Tetragonal TlAl2CP from first principles

The formula and the starting structure were drawn at random, so another structure may well be more stable.

The geometry is from rev-vdW-DF2 (VASP, 520 eV cutoff) under symmetry constraints. Single-point runs followed with the hybrid HSE06 (VASP) and rSCAN (GPAW).

Computing times, on virtual CPUs of a shared server
Method | k-points | One run
rev-vdW-DF2 (VASP) | 9×9×5 | not given
rSCAN (GPAW) | 9×9×5 | 2.2 min on 2 CPUs
HSE06 (VASP) | 5×5×3 | not given
One run is the wall time to compute the 5-atom cell from scratch, at fixed geometry with those k-points, plus any analysis of its bands, orbitals and charges, which differs between methods.

A machine-learned potential finds that this structure, once disturbed, distorts and gains at least 6 meV per atom. Spin-orbit coupling is left out of the properties listed below, though the crystal holds Tl. The formation energy's elemental references include diamond-cubic C and orthorhombic P.

Band gap (eV): rev-vdW-DF2 gives 0.10, HSE06 gives 0.62, rSCAN gives 0.26
Formation energy (eV/atom): rev-vdW-DF2 gives 0.049
Volume per atom (Å³): rev-vdW-DF2 gives 19.89
Highest TO phonon at Γ (cm⁻¹): rev-vdW-DF2 gives 609

At 0 K, rev-vdW-DF2 finds no imaginary vibration at the zone centre. In rev-vdW-DF2 it is unstable against its elements.

The crystal is tetragonal, P4mm (No. 99), with a = 3.823 Å, c = 6.803 Å. Its sites are C 1b (1/2, 1/2, 0.336); Al 2c (0, 1/2, 0.441); P 1a (0, 0, 0.658); Tl 1b (1/2, 1/2, 0.942).